Relaxed point defects in ThCN (C2/m)

Each is one defect in a periodic cell, named by the atoms that it adds and removes. Nearby atoms may have rearranged, and its site needn't be the most stable one. Unless it was free, the lattice is the bulk crystal's, which may come from another functional.

One N vacancy (C24N23Th24), relaxed in r2SCAN:
71
Lattice="4.0178 6.0107 -7.2899 -4.0178 6.0107 7.2899 9.8252 -18.0321 7.5797" pbc="T T T"
C 4.049 1.959 -4.118
C 6.838 0 -3.072
C 3.363 2.058 -3.068
C 3.448 6.011 -3.014
Th 4.648 0 -1.572
Th 1.193 2.012 -1.402
Th 4.634 4.003 -1.358
Th 1.189 6.011 -1.407
Th 1.193 10.009 -1.402
Th 8.103 -1.991 -1.332
Th 11.573 -8.014 -1.231
N 2.397 0 -0.76
N 2.316 4.002 -0.802
N 2.316 8.019 -0.802
N 9.229 -3.998 -0.737
N 5.714 -1.917 -0.737
N 5.714 1.917 -0.737
N 8.079 -6.011 1.039
N 4.623 -4.001 1.009
N 1.127 -1.991 0.975
N 1.127 1.991 0.975
N 1.147 6.011 0.953
Th 9.19 -8.007 1.64
Th 5.751 -6.011 1.601
Th 5.785 -2.087 1.605
Th 2.16 0 1.561
Th 2.273 4.023 1.57
C -0.03 0 3.145
C 3.6 -6.011 3.223
C 3.54 -1.955 3.201
C 3.54 1.955 3.201
C 0.031 4.052 3.172
C 10.318 -10.018 3.328
C 6.973 -8.027 3.274
C 6.973 -3.995 3.274
C -0.655 3.953 4.222
C 2.859 -2.015 4.258
C 2.859 2.015 4.258
C 6.334 -8.015 4.358
C 6.334 -4.006 4.358
C 6.414 0 4.375
C 9.866 -14.027 4.497
C 9.866 -10.016 4.497
C 9.899 -6.011 4.511
Th 0.617 2.008 5.932
Th 4.085 -4.02 5.958
Th 4.092 0 5.963
Th 7.555 -10.018 6.059
Th 7.559 -6.011 6.064
N 1.751 0 6.498
N 5.21 -6.011 6.571
N 5.212 -2.013 6.553
N 8.682 -12.021 6.668
N 8.673 -8.011 6.674
N 8.673 -4.01 6.674
N 4.036 -8.02 8.332
N 4.036 -4.001 8.332
N 0.605 -2.01 8.299
N 7.506 -14.021 8.427
N 7.506 -10.022 8.427
N 7.488 -6.011 8.436
Th 5.173 -10.025 8.93
Th 5.157 -6.011 8.932
Th 1.767 -3.924 8.895
Th -1.745 1.988 8.859
Th 8.601 -16.021 9.04
Th 8.63 -12.021 9.033
Th 8.601 -8.022 9.04
C 2.805 -6.011 10.476
C 6.315 -12.021 10.625
C 6.3 -8.015 10.618
